Relaxed structures: P63mc AlN(10-10) on I41/a HfGeO4(001)

3 cells of AlN(10-10) on 2 of HfGeO4(001), with [0001] along [100]; the film is strained by +4.2% and −2.5% in the plane and −0.6% along its normal. The learned potential PET-MAD placed the film on the substrate, for up to three pairs of terminations. DFT then relaxed up to 6 Å on each side of the interface, with the rest of the substrate held and the rest of the film rigid, and the same atoms of each slab alone.

The interface (42 Al, 14 Ge, 14 Hf, 42 N and 56 O atoms), relaxed in r2SCAN+rVV10:
168
Lattice="4.8456 0 0 0 9.6912 0 0 0 50.4" pbc="T T F"
O 1.048 1.24 7.182
O 3.796 3.604 7.183
O 1.048 6.085 7.182
O 3.796 8.45 7.183
Ge 0 4.843 7.902
Ge 0 9.689 7.902
Hf 2.422 2.421 8.158
Hf 2.422 7.267 8.158
O 3.603 0.878 8.852
O 1.244 3.966 8.851
O 3.603 5.724 8.852
O 1.244 8.812 8.851
O 1.32 1.579 9.874
O 3.525 3.266 9.874
O 1.32 6.425 9.874
O 3.525 8.111 9.874
Ge 0 2.422 10.69
Hf 2.423 4.844 10.686
Ge 0 7.268 10.69
Hf 2.423 9.69 10.686
O 4.005 1.115 11.541
O 0.842 3.731 11.541
O 4.005 5.961 11.541
O 0.842 8.576 11.541
O 1.584 1.122 12.455
O 3.261 3.724 12.455
O 1.584 5.968 12.455
O 3.261 8.569 12.455
Hf 0 0 13.319
Ge 2.423 2.423 13.319
Hf 0 4.846 13.319
Ge 2.423 7.268 13.319
O 3.724 1.584 14.182
O 1.122 3.261 14.182
O 3.724 6.43 14.182
O 1.122 8.107 14.182
O 1.122 0.839 15.068
O 3.724 4.007 15.068
O 1.122 5.684 15.068
O 3.724 8.853 15.068
Ge 2.423 0 15.932
Hf 0 2.423 15.932
Ge 2.423 4.846 15.932
Hf 0 7.268 15.932
O 3.261 1.301 16.795
O 1.584 3.545 16.795
O 3.261 6.147 16.795
O 1.584 8.39 16.795
O 0.839 1.301 17.681
O 4.007 3.545 17.681
O 0.839 6.147 17.681
O 4.007 8.39 17.681
Ge 0 0 18.545
Hf 2.423 2.423 18.545
Ge 0 4.846 18.545
Hf 2.423 7.268 18.545
O 3.58 0.867 19.419
O 1.277 3.991 19.416
O 3.527 5.675 19.384
O 1.323 8.863 19.375
O 3.506 3.287 20.347
O 1.302 6.425 20.335
O 3.551 8.128 20.285
O 1.349 1.573 20.381
Ge 4.843 2.426 21.126
Hf 2.38 4.849 21.202
Ge 0.009 7.315 21.152
Hf 2.498 9.655 21.217
O 3.962 5.997 21.91
O 0.846 8.655 21.897
O 3.999 1.173 22.008
O 0.748 3.783 21.971
O 1.616 6.055 23.131
O 3.223 8.524 23.071
O 3.03 3.807 23.261
O 1.609 1.409 23.371
Hf 4.756 4.951 23.539
Hf 0.046 0.059 23.626
Ge 2.35 7.283 24.287
Ge 2.162 2.709 24.455
O 4.069 6.463 24.617
O 1.027 8.396 24.605
O 0.457 3.53 24.81
O 4.055 1.145 24.956
N 2.514 3.313 26.236
N 2.259 6.731 26.276
Al 4.381 3.36 26.409
Al 4.165 6.701 26.426
Al 4.082 0.349 26.58
N 2.292 0.238 26.7
Al 1.821 5.074 27.105
N 4.771 5.053 27.184
Al 1.712 8.331 27.237
N 4.677 8.303 27.238
Al 1.822 1.793 27.381
N 4.822 1.902 27.413
N 2.33 5.056 28.956
Al 4.227 5.063 29.031
N 2.29 8.253 29.088
Al 4.173 8.291 29.063
N 2.352 1.882 29.173
Al 4.225 1.868 29.16
Al 1.793 0.205 29.927
N 4.742 0.211 29.928
Al 1.796 3.486 29.943
N 4.759 3.499 29.948
Al 1.782 6.664 29.919
N 4.734 6.664 29.907
N 2.319 0.224 31.748
Al 4.21 0.224 31.735
N 2.319 3.454 31.748
Al 4.21 3.455 31.735
N 2.319 6.685 31.748
Al 4.21 6.685 31.735
Al 1.786 1.839 32.608
N 4.741 1.84 32.594
Al 1.786 5.07 32.608
N 4.741 5.07 32.594
Al 1.786 8.3 32.608
N 4.741 8.301 32.594
N 2.319 1.839 34.418
Al 4.21 1.84 34.405
N 2.319 5.069 34.418
Al 4.21 5.07 34.405
N 2.319 8.3 34.418
Al 4.21 8.3 34.405
Al 1.786 0.224 35.278
N 4.741 0.225 35.264
Al 1.786 3.454 35.278
N 4.741 3.455 35.264
Al 1.786 6.685 35.278
N 4.741 6.686 35.264
N 2.319 0.224 37.088
Al 4.21 0.224 37.075
N 2.319 3.454 37.088
Al 4.21 3.455 37.075
N 2.319 6.685 37.088
Al 4.21 6.685 37.075
Al 1.786 1.839 37.948
N 4.741 1.84 37.934
Al 1.786 5.07 37.948
N 4.741 5.07 37.934
Al 1.786 8.3 37.948
N 4.741 8.301 37.934
N 2.326 1.839 39.762
Al 4.223 1.839 39.752
N 2.326 5.069 39.762
Al 4.223 5.07 39.752
N 2.326 8.299 39.762
Al 4.223 8.3 39.752
Al 1.778 0.224 40.572
N 4.742 0.224 40.594
Al 1.778 3.454 40.572
N 4.742 3.455 40.594
Al 1.778 6.684 40.572
N 4.742 6.685 40.594
N 2.343 0.223 42.431
N 2.343 3.453 42.431
N 2.343 6.684 42.431
Al 4.238 0.225 42.48
Al 4.238 3.455 42.48
Al 4.238 6.685 42.48
Al 1.678 1.838 43.031
Al 1.678 5.069 43.031
Al 1.678 8.299 43.031
N 4.762 1.839 43.211
N 4.762 5.07 43.211
N 4.762 8.3 43.211

The strained slab of P63mc AlN(10-10) alone (42 Al and 42 N atoms), relaxed in r2SCAN+rVV10:
84
Lattice="4.8456 0 0 0 9.6912 0 0 0 30.24" pbc="T T F"
N 2.338 0.206 6.753
N 2.338 3.437 6.753
N 2.338 6.667 6.753
Al 4.099 0.206 6.929
Al 4.099 3.437 6.929
Al 4.099 6.667 6.929
Al 1.812 1.822 7.477
N 4.766 1.822 7.535
Al 1.812 5.052 7.477
N 4.766 5.052 7.535
Al 1.812 8.283 7.477
N 4.766 8.283 7.535
N 2.317 1.822 9.366
Al 4.197 1.822 9.383
N 2.317 5.052 9.367
Al 4.196 5.052 9.383
N 2.317 8.283 9.366
Al 4.196 8.283 9.383
Al 1.794 0.207 10.204
N 4.743 0.207 10.2
Al 1.794 3.437 10.204
N 4.743 3.437 10.2
Al 1.794 6.668 10.204
N 4.744 6.667 10.2
N 2.315 0.207 12.027
Al 4.206 0.207 12.014
N 2.315 3.437 12.027
Al 4.206 3.438 12.014
N 2.315 6.667 12.027
Al 4.206 6.668 12.014
Al 1.782 1.822 12.886
N 4.738 1.823 12.873
Al 1.782 5.052 12.886
N 4.738 5.053 12.873
Al 1.782 8.283 12.886
N 4.738 8.284 12.873
N 2.315 1.822 14.697
Al 4.206 1.822 14.684
N 2.315 5.052 14.697
Al 4.206 5.053 14.684
N 2.315 8.283 14.697
Al 4.206 8.283 14.684
N 4.738 0.207 15.543
N 4.738 3.438 15.543
N 4.738 6.668 15.543
Al 1.782 0.207 15.556
Al 1.782 3.437 15.556
Al 1.782 6.668 15.556
N 2.315 0.207 17.367
Al 4.206 0.207 17.354
N 2.315 3.437 17.367
Al 4.206 3.438 17.354
N 2.315 6.667 17.367
Al 4.206 6.668 17.354
Al 1.782 1.822 18.226
N 4.738 1.823 18.213
Al 1.782 5.052 18.226
N 4.738 5.053 18.213
Al 1.782 8.283 18.226
N 4.738 8.284 18.213
N 2.322 1.821 20.041
Al 4.219 1.822 20.03
N 2.322 5.052 20.041
Al 4.219 5.052 20.03
N 2.322 8.282 20.041
Al 4.219 8.283 20.03
Al 1.774 0.206 20.851
N 4.739 0.207 20.873
Al 1.774 3.437 20.851
N 4.739 3.437 20.873
Al 1.774 6.667 20.851
N 4.739 6.668 20.873
N 2.34 0.205 22.71
N 2.34 3.436 22.71
N 2.34 6.666 22.71
Al 4.234 0.207 22.759
Al 4.234 3.438 22.759
Al 4.234 6.668 22.759
Al 1.674 1.821 23.309
Al 1.674 5.051 23.309
Al 1.674 8.282 23.309
N 4.758 1.822 23.49
N 4.758 5.053 23.49
N 4.758 8.283 23.49
